Relaxed surfaces of BaSrPd3P3 (Immm)

Miller indices refer to the conventional cell with roughly a = 4.3 Å, b = 4.3 Å, c = 35.1 Å. A slab's termination, or an adsorbate's site, needn't be the most stable one. Unless it was free, the lattice is the bulk crystal's, which may come from another functional.

A (116) slab (8 Ba, 24 P, 24 Pd and 8 Sr atoms), relaxed in RPBE:
64
Lattice="6.1538 0 0 -0.2033 19.8627 0 0 0 25.4777" pbc="T T F"
P 1.53 9.576 7.95
Ba 3.185 0.888 8.157
P -0.088 19.543 8.252
P 1.52 3.911 8.42
Sr 4.527 10.592 8.388
Pd 2.747 13.603 8.409
Ba -0.12 14.873 8.642
Sr 4.608 4.863 8.852
P 1.438 11.627 8.858
Pd 1.503 17.879 8.88
Pd 4.5 17.86 8.851
Pd 0.082 2.002 9.003
Pd 2.891 7.793 8.969
Pd 0.153 7.856 8.988
P 3.003 15.877 9.349
P 1.546 5.823 9.517
P 4.6 8.2 10.584
Pd -0.027 12.15 10.733
P 3.032 18.227 10.78
P 4.669 2.418 10.931
Sr 1.541 9.332 11.316
Pd -0.008 6.251 11.365
Pd 1.497 16.297 11.387
Pd 4.591 16.307 11.4
Ba -0.068 19.334 11.402
Pd 3.175 6.319 11.456
Ba 3.058 13.279 11.465
Sr 1.6 3.368 11.562
P 4.624 10.281 11.605
Pd 3.175 0.618 11.824
P -0.03 14.394 12.021
P 4.683 4.407 12.068
P 1.675 6.881 13.409
P 0.03 16.756 13.457
Pd 3.182 10.669 13.653
P 1.733 1.007 13.873
Sr 4.757 7.919 13.915
Pd 3.182 4.968 14.022
Ba 3.096 17.871 14.013
Pd 0.212 5.036 14.113
Ba 0.068 11.816 14.075
Pd 1.563 14.843 14.078
Pd 4.656 14.853 14.091
Sr 4.816 1.955 14.162
P 1.688 8.869 14.547
P 3.121 12.923 14.697
Pd 0.027 19 14.745
P 1.757 3.087 14.894
P 4.812 5.464 15.961
P 3.151 15.273 16.129
Pd 0.051 3.432 16.49
Pd 3.466 3.494 16.508
Pd 0.121 9.285 16.474
Sr 1.749 6.425 16.626
Pd 1.654 13.29 16.627
Pd 4.65 13.271 16.597
P 4.716 19.523 16.62
Ba 0.12 16.277 16.835
Sr 1.83 0.695 17.09
P 4.838 7.376 17.058
Pd 3.407 17.547 17.068
P 0.088 11.607 17.226
Ba 3.173 10.4 17.321
P 4.827 1.711 17.527

A (116) slab with H added as an adsorbate (8 Ba, 1 H, 24 P, 24 Pd and 8 Sr atoms), relaxed in RPBE with the first 32 atoms held:
65
Lattice="6.1538 0 0 -0.2033 19.8627 0 0 0 25.4777" pbc="T T F"
P 1.53 9.576 6.7
Ba 3.185 0.888 6.907
P -0.088 19.543 7.002
Sr 4.527 10.592 7.138
P 1.52 3.911 7.17
Pd 2.747 13.603 7.159
Ba -0.12 14.873 7.392
Sr 4.608 4.863 7.602
P 1.438 11.627 7.608
Pd 1.503 17.879 7.63
Pd 4.5 17.86 7.601
Pd 2.891 7.793 7.719
Pd 0.153 7.856 7.738
Pd 0.082 2.002 7.753
P 3.003 15.877 8.099
P 1.546 5.823 8.267
P 4.6 8.2 9.334
Pd -0.027 12.15 9.483
P 3.032 18.227 9.53
P 4.669 2.418 9.681
Pd -0.008 6.251 10.115
Sr 1.541 9.332 10.066
Pd 1.497 16.297 10.137
Pd 3.175 6.319 10.206
Ba 3.058 13.279 10.215
Pd 4.591 16.307 10.15
Ba -0.068 19.334 10.152
Sr 1.6 3.368 10.312
P 4.624 10.281 10.355
Pd 3.175 0.618 10.574
P 4.683 4.407 10.818
P -0.03 14.394 10.771
P 1.669 6.866 12.152
P 0.03 16.758 12.204
Pd 3.165 10.677 12.432
P 1.731 1.006 12.62
Sr 4.751 7.906 12.646
Pd 3.182 4.961 12.773
Pd 1.554 14.842 12.807
Pd 4.662 14.851 12.822
Ba 3.097 17.878 12.758
Sr 4.81 1.951 12.914
Pd 0.194 5.024 12.853
Ba 0.048 11.83 12.895
P 1.686 8.853 13.277
P 3.124 12.95 13.426
Pd 0.028 19.005 13.491
P 1.752 3.087 13.642
P 4.799 5.457 14.711
P 3.143 15.277 14.824
Pd 0.041 3.422 15.239
Pd 0.112 9.251 15.19
Pd 3.457 3.487 15.262
Sr 1.728 6.408 15.37
Pd 1.688 13.341 15.417
Pd 4.602 13.328 15.404
P 4.704 19.505 15.365
Ba 0.115 16.299 15.557
Sr 1.82 0.694 15.835
P 4.814 7.377 15.799
Pd 3.401 17.523 15.838
Ba 3.167 10.354 15.975
P 0.083 11.635 16.06
P 4.812 1.696 16.277
H 0.082 11.513 17.498

A (116) slab with H added as an adsorbate (8 Ba, 1 H, 24 P, 24 Pd and 8 Sr atoms), relaxed in RPBE with the first 32 atoms held:
65
Lattice="6.1538 0 0 -0.2033 19.8627 0 0 0 25.4777" pbc="T T F"
P 1.53 9.576 6.7
Ba 3.185 0.888 6.907
P -0.088 19.543 7.002
Sr 4.527 10.592 7.138
P 1.52 3.911 7.17
Pd 2.747 13.603 7.159
Ba -0.12 14.873 7.392
Sr 4.608 4.863 7.602
P 1.438 11.627 7.608
Pd 1.503 17.879 7.63
Pd 4.5 17.86 7.601
Pd 2.891 7.793 7.719
Pd 0.153 7.856 7.738
Pd 0.082 2.002 7.753
P 3.003 15.877 8.099
P 1.546 5.823 8.267
P 4.6 8.2 9.334
Pd -0.027 12.15 9.483
P 3.032 18.227 9.53
P 4.669 2.418 9.681
Pd -0.008 6.251 10.115
Sr 1.541 9.332 10.066
Pd 1.497 16.297 10.137
Pd 3.175 6.319 10.206
Ba 3.058 13.279 10.215
Pd 4.591 16.307 10.15
Ba -0.068 19.334 10.152
Sr 1.6 3.368 10.312
P 4.624 10.281 10.355
Pd 3.175 0.618 10.574
P 4.683 4.407 10.818
P -0.03 14.394 10.771
P 1.676 6.872 12.17
P 0.019 16.76 12.219
Pd 3.185 10.673 12.409
P 1.736 1.005 12.62
Sr 4.757 7.912 12.671
Pd 3.188 4.963 12.778
Ba 0.072 11.815 12.823
Pd 4.661 14.837 12.834
Pd 1.562 14.855 12.834
Ba 3.096 17.858 12.79
Sr 4.823 1.945 12.895
Pd 0.201 5.036 12.866
P 1.694 8.862 13.298
P 3.128 12.948 13.448
Pd 0.063 19.011 13.439
P 1.769 3.048 13.646
P 4.82 5.452 14.735
P 3.174 15.298 14.859
Pd 0.07 3.407 15.24
Pd 0.131 9.286 15.226
Pd 3.475 3.465 15.251
Pd 4.649 13.268 15.342
P 4.727 19.469 15.287
Sr 1.758 6.416 15.384
Pd 1.658 13.299 15.366
Ba 0.081 16.328 15.691
P 4.852 7.379 15.813
Sr 1.831 0.609 15.946
Pd 3.182 17.586 15.905
P 0.091 11.613 15.974
Ba 3.178 10.406 16.077
P 4.841 1.631 16.166
H 1.891 18.131 16.922

A (116) slab with O added as an adsorbate (8 Ba, 1 O, 24 P, 24 Pd and 8 Sr atoms), relaxed in RPBE with the first 32 atoms held:
65
Lattice="6.1538 0 0 -0.2033 19.8627 0 0 0 25.4777" pbc="T T F"
P 1.53 9.576 6.7
Ba 3.185 0.888 6.907
P -0.088 19.543 7.002
Sr 4.527 10.592 7.138
P 1.52 3.911 7.17
Pd 2.747 13.603 7.159
Ba -0.12 14.873 7.392
Sr 4.608 4.863 7.602
P 1.438 11.627 7.608
Pd 1.503 17.879 7.63
Pd 4.5 17.86 7.601
Pd 2.891 7.793 7.719
Pd 0.153 7.856 7.738
Pd 0.082 2.002 7.753
P 3.003 15.877 8.099
P 1.546 5.823 8.267
P 4.6 8.2 9.334
Pd -0.027 12.15 9.483
P 3.032 18.227 9.53
P 4.669 2.418 9.681
Pd -0.008 6.251 10.115
Sr 1.541 9.332 10.066
Pd 1.497 16.297 10.137
Pd 3.175 6.319 10.206
Ba 3.058 13.279 10.215
Pd 4.591 16.307 10.15
Ba -0.068 19.334 10.152
Sr 1.6 3.368 10.312
P 4.624 10.281 10.355
Pd 3.175 0.618 10.574
P 4.683 4.407 10.818
P -0.03 14.394 10.771
P 1.685 6.87 12.137
P 0.035 16.754 12.208
Pd 3.191 10.662 12.409
P 1.75 1.011 12.634
Sr 4.78 7.906 12.626
Pd 3.164 4.934 12.736
Ba 0.073 11.809 12.823
Pd 1.57 14.841 12.828
Pd 4.661 14.849 12.844
Ba 3.105 17.868 12.761
Sr 4.84 1.968 12.915
Pd 0.315 5.085 13.04
P 1.71 8.858 13.295
P 3.124 12.912 13.45
Pd 0.042 18.997 13.497
P 1.778 3.073 13.673
P 4.816 5.449 14.753
P 3.154 15.267 14.873
Pd 0.107 9.297 15.208
Pd 0.079 3.373 15.29
Pd 3.482 3.477 15.283
Pd 4.649 13.262 15.35
Pd 1.663 13.28 15.376
P 4.736 19.503 15.378
Sr 1.87 6.446 15.523
Ba 0.126 16.259 15.585
P 5.007 7.393 15.835
Pd 3.418 17.535 15.817
Sr 1.858 0.667 15.851
P 0.092 11.611 15.972
Ba 3.183 10.352 16.199
P 4.84 1.68 16.283
O 3.657 7.692 16.687

A (116) slab with O added as an adsorbate (8 Ba, 1 O, 24 P, 24 Pd and 8 Sr atoms), relaxed in RPBE with the first 32 atoms held:
65
Lattice="6.1538 0 0 -0.2033 19.8627 0 0 0 25.4777" pbc="T T F"
P 1.53 9.576 6.7
Ba 3.185 0.888 6.907
P -0.088 19.543 7.002
Sr 4.527 10.592 7.138
P 1.52 3.911 7.17
Pd 2.747 13.603 7.159
Ba -0.12 14.873 7.392
Sr 4.608 4.863 7.602
P 1.438 11.627 7.608
Pd 1.503 17.879 7.63
Pd 4.5 17.86 7.601
Pd 2.891 7.793 7.719
Pd 0.153 7.856 7.738
Pd 0.082 2.002 7.753
P 3.003 15.877 8.099
P 1.546 5.823 8.267
P 4.6 8.2 9.334
Pd -0.027 12.15 9.483
P 3.032 18.227 9.53
P 4.669 2.418 9.681
Pd -0.008 6.251 10.115
Sr 1.541 9.332 10.066
Pd 1.497 16.297 10.137
Pd 3.175 6.319 10.206
Ba 3.058 13.279 10.215
Pd 4.591 16.307 10.15
Ba -0.068 19.334 10.152
Sr 1.6 3.368 10.312
P 4.624 10.281 10.355
Pd 3.175 0.618 10.574
P 4.683 4.407 10.818
P -0.03 14.394 10.771
P 1.671 6.879 12.162
P 0.029 16.757 12.224
Pd 3.179 10.672 12.406
P 1.726 1.007 12.645
Sr 4.753 7.92 12.661
Ba 3.093 17.874 12.747
Pd 0.202 5.024 12.827
Pd 3.177 4.956 12.799
Ba 0.068 11.817 12.825
Pd 1.564 14.851 12.835
Pd 4.661 14.853 12.841
Sr 4.833 1.952 12.918
P 1.684 8.867 13.299
P 3.124 12.931 13.448
Pd -0.009 19.006 13.481
P 1.741 3.089 13.635
P 4.808 5.454 14.702
P 3.158 15.262 14.857
Pd 0.058 3.459 15.239
Pd 3.468 3.464 15.24
Pd 0.112 9.281 15.222
Pd 4.653 13.269 15.349
Sr 1.749 6.412 15.374
Pd 1.656 13.283 15.371
P 4.884 19.425 15.579
Ba 0.146 16.322 15.738
Pd 3.372 17.569 15.711
P 4.831 7.364 15.795
Sr 1.821 0.679 16.018
P 0.084 11.604 15.977
Ba 3.17 10.401 16.074
P 4.847 1.721 16.281
O -0.092 18.874 16.58

A (116) slab (6 Ba, 18 P, 18 Pd and 6 Sr atoms), relaxed in RPBE:
48
Lattice="6.1538 0 0 -0.2033 19.8627 0 0 0 22.7537" pbc="T T F"
P 1.561 9.577 7.911
Ba 3.18 0.883 8.187
Pd 2.713 13.63 8.343
P -0.088 19.558 8.251
P 1.516 3.936 8.361
Sr 4.543 10.609 8.382
Ba -0.132 14.894 8.571
Sr 4.614 4.859 8.84
P 1.413 11.636 8.83
Pd 1.519 17.895 8.887
Pd 4.497 17.874 8.865
Pd 0.056 2.029 9.006
Pd 2.932 7.825 9.012
Pd 0.171 7.895 8.981
P 2.994 15.899 9.311
P 1.563 5.841 9.482
P 4.643 8.278 10.642
Pd -0.011 12.154 10.784
P 3.049 18.212 10.861
P 4.68 2.396 11.04
Pd -0.004 6.345 11.318
Sr 1.577 9.415 11.303
Pd 3.217 6.371 11.436
Ba 3.061 13.235 11.364
Pd 1.505 16.29 11.377
Pd 4.581 16.29 11.377
Ba -0.052 19.344 11.39
Sr 1.635 3.302 11.45
P 4.686 10.321 11.714
P -0.04 14.367 11.893
Pd 3.224 0.562 11.97
P 4.724 4.439 12.112
P 1.65 6.876 13.271
P 0.015 16.68 13.442
Pd 0.28 4.892 13.742
Pd 3.156 10.688 13.748
Pd 3.041 4.821 13.772
P 1.799 1.081 13.924
Sr 4.752 7.858 13.913
Pd 1.49 14.684 13.866
Pd 4.666 14.705 13.889
Ba 3.142 17.685 14.183
Sr 4.824 2.107 14.371
P 1.697 8.78 14.392
Pd 0.296 18.949 14.411
P 3.097 13.021 14.503
Ba 0.033 11.833 14.567
P 1.651 3.14 14.843

A (116) slab with H added as an adsorbate (6 Ba, 1 H, 18 P, 18 Pd and 6 Sr atoms), relaxed in RPBE with the first 26 atoms held:
49
Lattice="6.1538 0 0 -0.2033 19.8627 0 0 0 22.7537" pbc="T T F"
P 1.561 9.577 6.661
Ba 3.18 0.883 6.937
P -0.088 19.558 7.001
P 1.516 3.936 7.111
Sr 4.543 10.609 7.132
Pd 2.713 13.63 7.093
Ba -0.132 14.894 7.321
Sr 4.614 4.859 7.59
P 1.413 11.636 7.58
Pd 1.519 17.895 7.637
Pd 4.497 17.874 7.615
Pd 0.171 7.895 7.731
Pd 0.056 2.029 7.756
Pd 2.932 7.825 7.762
P 2.994 15.899 8.061
P 1.563 5.841 8.232
P 4.643 8.278 9.392
Pd -0.011 12.154 9.534
P 3.049 18.212 9.611
P 4.68 2.396 9.79
Pd -0.004 6.345 10.068
Sr 1.577 9.415 10.053
Pd 1.505 16.29 10.127
Pd 4.581 16.29 10.127
Ba -0.052 19.344 10.14
Pd 3.217 6.371 10.186
Sr 1.633 3.302 10.2
Ba 3.051 13.263 10.179
P 4.687 10.315 10.454
P -0.034 14.379 10.624
Pd 3.221 0.565 10.718
P 4.723 4.44 10.86
P 1.642 6.871 12.019
P 0.011 16.686 12.153
Pd 3.035 4.814 12.522
Pd 0.279 4.887 12.494
Pd 3.16 10.66 12.459
P 1.792 1.072 12.672
Sr 4.737 7.845 12.668
Pd 1.472 14.748 12.691
Pd 4.715 14.751 12.687
Ba 3.134 17.703 12.923
Sr 4.816 2.108 13.116
P 1.677 8.783 13.14
Ba 0.038 11.798 13.195
Pd 0.283 18.94 13.174
P 3.107 13.048 13.335
P 1.639 3.131 13.596
H 3.15 12.91 14.771

A (116) slab with H added as an adsorbate (6 Ba, 1 H, 18 P, 18 Pd and 6 Sr atoms), relaxed in RPBE with the first 26 atoms held:
49
Lattice="6.1538 0 0 -0.2033 19.8627 0 0 0 22.7537" pbc="T T F"
P 1.561 9.577 6.661
Ba 3.18 0.883 6.937
P -0.088 19.558 7.001
P 1.516 3.936 7.111
Sr 4.543 10.609 7.132
Pd 2.713 13.63 7.093
Ba -0.132 14.894 7.321
Sr 4.614 4.859 7.59
P 1.413 11.636 7.58
Pd 1.519 17.895 7.637
Pd 4.497 17.874 7.615
Pd 0.171 7.895 7.731
Pd 0.056 2.029 7.756
Pd 2.932 7.825 7.762
P 2.994 15.899 8.061
P 1.563 5.841 8.232
P 4.643 8.278 9.392
Pd -0.011 12.154 9.534
P 3.049 18.212 9.611
P 4.68 2.396 9.79
Pd -0.004 6.345 10.068
Sr 1.577 9.415 10.053
Pd 1.505 16.29 10.127
Pd 4.581 16.29 10.127
Ba -0.052 19.344 10.14
Pd 3.217 6.371 10.186
Ba 3.061 13.24 10.112
Sr 1.632 3.297 10.188
P 4.684 10.323 10.461
Pd 3.245 0.576 10.648
P -0.038 14.384 10.651
P 4.726 4.418 10.868
P 1.653 6.86 12.031
P 0.041 16.724 12.166
Pd 3.046 4.801 12.52
Pd 0.281 4.866 12.496
Pd 3.154 10.7 12.503
P 1.798 1.035 12.567
Pd 1.49 14.697 12.6
Pd 4.66 14.738 12.622
Sr 4.754 7.858 12.663
Ba 3.079 17.771 13.042
P 1.702 8.779 13.141
Sr 4.812 2.012 13.245
P 3.1 13.04 13.248
Pd 0.018 18.965 13.237
Ba 0.031 11.85 13.319
P 1.66 3.06 13.488
H 4.892 19.587 14.245

A (116) slab with OH added as an adsorbate (6 Ba, 1 H, 1 O, 18 P, 18 Pd and 6 Sr atoms), relaxed in RPBE with the first 26 atoms held:
50
Lattice="6.1538 0 0 -0.2033 19.8627 0 0 0 22.7537" pbc="T T F"
P 1.561 9.577 6.661
Ba 3.18 0.883 6.937
P -0.088 19.558 7.001
P 1.516 3.936 7.111
Sr 4.543 10.609 7.132
Pd 2.713 13.63 7.093
Ba -0.132 14.894 7.321
Sr 4.614 4.859 7.59
P 1.413 11.636 7.58
Pd 1.519 17.895 7.637
Pd 4.497 17.874 7.615
Pd 0.171 7.895 7.731
Pd 0.056 2.029 7.756
Pd 2.932 7.825 7.762
P 2.994 15.899 8.061
P 1.563 5.841 8.232
P 4.643 8.278 9.392
Pd -0.011 12.154 9.534
P 3.049 18.212 9.611
P 4.68 2.396 9.79
Pd -0.004 6.345 10.068
Sr 1.577 9.415 10.053
Pd 1.505 16.29 10.127
Pd 4.581 16.29 10.127
Ba -0.052 19.344 10.14
Pd 3.217 6.371 10.186
Ba 3.064 13.241 10.113
Sr 1.623 3.304 10.193
P 4.684 10.324 10.461
Pd 3.244 0.58 10.653
P -0.036 14.381 10.653
P 4.713 4.412 10.871
P 1.646 6.857 12.026
P 0.076 16.707 12.17
P 1.737 1.072 12.515
Pd 3.03 4.803 12.526
Pd 0.258 4.874 12.504
Pd 3.157 10.701 12.501
Pd 1.511 14.706 12.602
Pd 4.673 14.744 12.623
Sr 4.751 7.859 12.666
P 1.701 8.775 13.14
Ba 3.185 17.861 13.146
Pd 0.234 18.928 13.19
Sr 4.751 1.952 13.345
Ba 0.04 11.86 13.311
P 3.112 13.04 13.253
P 1.619 3.074 13.501
O 4.404 19.708 14.577
H 4.753 19.575 15.472

A (116) slab (8 Ba, 24 P, 24 Pd and 8 Sr atoms), relaxed in r2SCAN:
64
Lattice="6.058 0 0 -0.1712 19.6143 0 0 0 25.3348" pbc="T T F"
P 1.5 9.448 7.951
Ba 3.119 0.897 8.131
P -0.076 19.308 8.247
P 1.49 3.865 8.422
Sr 4.456 10.471 8.355
Pd 2.711 13.442 8.432
Ba -0.113 14.69 8.591
Sr 4.53 4.831 8.817
P 1.414 11.486 8.834
Pd 4.441 17.644 8.842
Pd 1.483 17.661 8.87
Pd 0.062 1.99 8.996
Pd 2.836 7.701 8.98
Pd 0.15 7.756 9
P 2.964 15.693 9.328
P 1.514 5.751 9.506
P 4.521 8.124 10.556
Pd -0.031 12.026 10.684
P 2.986 18.023 10.73
P 4.582 2.411 10.886
Pd -0.019 6.193 11.335
Sr 1.509 9.253 11.267
Pd 1.475 16.115 11.337
Pd 4.522 16.127 11.347
Pd 3.121 6.252 11.409
Ba 3.007 13.123 11.414
Ba -0.065 19.122 11.364
Sr 1.561 3.333 11.515
P 4.542 10.174 11.542
Pd 3.103 0.631 11.759
P -0.033 14.234 11.945
P 4.595 4.364 12.004
P 1.634 6.833 13.33
P 0.033 16.577 13.39
Pd 3.127 10.566 13.576
P 1.687 1.023 13.792
Sr 4.668 7.865 13.82
Pd 3.108 4.945 13.926
Ba 3.051 17.688 13.921
Pd 0.19 5.005 14
Ba 0.065 11.69 13.971
Pd 1.536 14.685 13.988
Pd 4.583 14.697 13.998
Sr 4.72 1.945 14.068
P 1.647 8.786 14.449
P 3.072 12.789 14.605
Pd 0.031 18.786 14.651
P 1.709 3.073 14.779
P 4.715 5.446 15.829
P 3.094 15.119 16.006
Pd 0.022 3.441 16.335
Pd 0.109 9.207 16.339
Pd 3.393 3.497 16.355
Sr 1.699 6.367 16.518
Pd 1.617 13.168 16.492
Pd 4.575 13.151 16.464
P 4.644 19.326 16.501
Ba 0.113 16.122 16.744
P 4.74 7.332 16.913
Pd 3.347 17.369 16.902
Sr 1.773 0.726 16.98
P 0.076 11.503 17.088
Ba 3.11 10.301 17.204
P 4.729 1.749 17.384

A (0 1 11) slab (10 Ba, 30 P, 30 Pd and 10 Sr atoms), relaxed in r2SCAN with the first 27 atoms held:
80
Lattice="4.2431 0 0 2.1216 29.457 0 0 0 27.9599" pbc="T T F"
Pd 2.122 24.435 11.727
Sr 4.243 5.63 11.809
P 2.122 26.974 11.918
P 2.122 8.069 12.136
P 4.243 16.157 12.061
Ba 2.122 0 12.184
Pd 2.122 10.595 12.343
Pd 4.243 2.516 12.405
Pd 4.243 26.18 13.003
Pd 2.122 20.387 13.601
Pd 4.243 12.308 13.663
Ba 4.243 22.904 13.822
P 2.122 6.746 13.946
P 4.243 14.835 13.87
P 2.122 25.387 14.089
Sr 2.122 17.274 14.197
Pd 2.122 27.926 14.279
Sr 4.243 9.121 14.361
P 4.243 1.007 14.469
P 4.243 19.648 14.612
Ba 2.122 3.49 14.736
P 2.122 11.559 14.688
Pd 2.122 14.086 14.895
Pd 4.243 6.007 14.957
Pd 2.122 0.214 15.555
Pd 4.243 15.799 16.215
Pd 2.122 23.878 16.153
Pd 4.243 19.238 8.311
Ba 4.243 15.919 8.645
Pd 2.122 13.173 8.745
Pd 4.243 5.177 8.89
P 4.243 7.706 8.999
P 2.122 18.432 8.951
Sr 2.122 10.067 9.068
P 4.243 28.988 9.07
Sr 4.243 1.906 9.19
Pd 2.122 6.792 9.341
P 4.243 12.526 9.323
P 2.122 4.365 9.424
Pd 2.122 20.835 9.352
P 2.122 23.287 9.521
Ba 4.243 25.773 9.473
Pd 2.122 28.294 9.809
Pd 4.243 22.498 10.412
Pd 2.122 16.879 10.939
Pd 4.243 8.847 11.193
P 4.243 11.309 11.236
Ba 4.243 19.346 11.343
P 2.122 3.217 11.364
P 2.122 21.97 11.582
Sr 2.122 13.773 11.674
P 4.243 18.252 16.327
Ba 4.243 26.436 16.328
P 2.122 10.291 16.534
P 2.122 28.964 16.722
Pd 4.243 1.996 16.818
Sr 2.122 20.705 16.803
Sr 4.243 12.634 16.907
P 4.243 4.467 16.968
P 4.243 23.177 17.193
Ba 2.122 7.065 17.285
P 2.122 15.069 17.33
Pd 2.122 17.555 17.359
Pd 4.243 9.57 17.538
Pd 2.122 3.887 18.113
Pd 2.122 27.597 18.768
P 4.243 3.183 19.021
Ba 2.122 0.67 19.099
Pd 4.243 5.629 19.121
P 2.122 13.852 19.233
P 4.243 22.061 19.157
Sr 2.122 24.512 19.342
P 4.243 8.048 19.442
Pd 4.243 19.645 19.357
Sr 4.243 16.345 19.48
P 4.243 26.894 19.464
P 2.122 18.707 19.558
Pd 2.122 21.265 19.697
Pd 4.243 13.229 19.843
Ba 2.122 10.335 19.981

A (1 1 10) slab (10 Ba, 30 P, 30 Pd and 10 Sr atoms), relaxed in r2SCAN:
80
Lattice="6.058 0 0 -0.2853 23.0536 0 0 0 27.2981" pbc="T T F"
P 1.427 18.142 7.935
Pd -0.106 16.451 8.428
Sr 4.376 18.904 8.543
Ba 3.166 7.484 8.6
P 1.727 0.437 8.773
P 3.187 11.975 9.11
Ba 0.173 13.204 9.136
Pd 1.624 10.232 9.34
Sr 4.674 1.332 9.42
Pd 4.75 10.25 9.379
Pd 0.065 21.632 9.435
Pd 2.762 21.567 9.415
P 0.144 8.227 9.454
P 1.402 19.589 9.502
P 1.643 2.221 10.086
Pd 2.951 4.254 10.104
P 4.51 15.962 10.178
Pd 3.141 14.005 10.388
Ba 0.1 5.229 10.692
Sr 1.55 16.755 10.881
P 4.446 21.6 11.057
P 0.17 10.12 11.278
Pd -0.093 19.586 11.383
Pd 1.685 8.163 11.466
Pd 4.691 8.172 11.454
Pd 3.029 19.613 11.484
P 3.195 6.182 11.584
P 4.561 17.626 11.641
Pd 0.197 2.253 12.045
Sr 1.438 22.527 11.989
Ba 3.167 11.085 12.112
P 1.585 13.988 12.333
P 4.759 0.31 12.471
Pd 0.095 12.07 12.776
Ba 3.236 3.207 12.986
Sr 4.629 14.783 13.098
P 1.545 19.675 13.446
P 3.22 8.145 13.518
Pd 1.714 6.145 13.649
Pd 4.743 6.145 13.649
Pd 3.055 17.636 13.631
Pd 0.088 17.708 13.667
P 0.208 4.146 13.78
P 1.598 15.669 13.852
Sr 4.572 20.561 14.2
Ba 0.192 9.083 14.313
Pd 3.333 0.22 14.522
P 4.727 11.981 14.827
P 1.558 21.356 14.965
Ba 0.261 1.206 15.186
Pd 3.231 10.038 15.253
Sr 1.705 12.817 15.309
P 0.233 6.109 15.715
P 4.64 17.718 15.657
Pd 1.743 4.127 15.832
Pd 4.796 4.119 15.844
Pd 0.114 15.731 15.814
Pd 3.236 15.758 15.915
P 3.259 2.171 16.02
P 4.756 13.744 16.242
Sr 1.593 18.589 16.417
Ba 3.329 7.061 16.606
Pd 0.002 21.34 16.91
P 4.691 19.383 17.12
Pd 0.478 8.037 17.194
P 1.785 10.07 17.212
P 3.284 4.064 17.844
P 1.741 15.755 17.796
Pd 4.736 2.04 17.919
Sr 4.813 10.959 17.878
Pd 3.078 13.712 17.863
Pd 0.381 13.777 17.883
Pd 1.805 2.059 17.958
P 0.241 0.316 18.188
Ba 2.97 22.14 18.162
P 1.701 11.853 18.525
Ba 0.262 4.806 18.698
Sr 4.825 16.441 18.755
Pd 3.249 18.893 18.87
P 1.717 17.203 19.363

A (112) slab (8 Ba, 24 P, 24 Pd and 8 Sr atoms), relaxed in r2SCAN:
64
Lattice="6.058 0 0 -0.0571 17.645 0 0 0 27.2891" pbc="T T F"
Ba 0.01 2.371 7.847
P 1.475 10.051 8.029
Sr 4.477 11.143 8.096
P 3.116 1.181 8.178
P 1.432 12.188 8.361
Pd 2.808 3.509 8.528
Pd 1.45 17.533 9.304
Pd 4.629 17.523 9.33
Pd 0.126 8.695 9.473
Pd 2.851 8.66 9.464
Pd -0.016 13.36 9.865
Ba 3.038 14.696 9.912
P 1.447 4.797 9.959
Sr 4.506 5.862 10.194
P 0.014 15.812 10.411
P 1.523 6.959 10.513
P 4.521 9.588 10.839
P 0.07 0.831 11.026
P 4.548 11.837 11.148
Pd 0.024 3.291 11.248
Sr 1.496 10.824 11.192
Ba 3.073 2.046 11.263
Pd 0.026 7.94 12.201
Pd 3.114 8.012 12.237
Pd 1.552 16.88 12.179
Pd 4.571 16.877 12.181
Pd 3.111 12.805 12.846
P 4.643 4.27 13.014
Ba 0.064 14.039 13.109
Sr 1.592 5.295 13.25
P 3.075 15.259 13.289
P 4.62 6.474 13.424
P 1.609 9.091 13.865
P 3.154 0.307 14
Sr 4.637 10.27 14.039
Ba 0.107 1.527 14.18
P 1.586 11.295 14.275
Pd 3.118 2.761 14.444
Pd 0.145 7.626 15.088
Pd 3.116 7.554 15.052
Pd 1.601 16.334 15.108
Pd 4.62 16.331 15.11
Pd 0.147 12.275 16.041
Ba 3.156 13.52 16.026
P 1.682 3.729 16.141
Sr 4.733 4.742 16.097
P 0.101 14.735 16.263
P 1.708 5.978 16.45
P 4.707 8.607 16.776
P 0.101 17.399 16.878
Sr 1.723 9.703 17.095
P 4.783 10.769 17.33
Ba 3.191 0.87 17.377
Pd 0.187 2.206 17.424
Pd 0.045 6.871 17.816
Pd 3.378 6.906 17.825
Pd 1.543 15.688 17.959
Pd 4.722 15.678 17.985
Pd 3.421 12.057 18.761
P 4.797 3.378 18.928
P 3.113 14.385 19.111
Sr 1.752 4.423 19.193
P 4.754 5.515 19.26
Ba 0.162 13.195 19.442
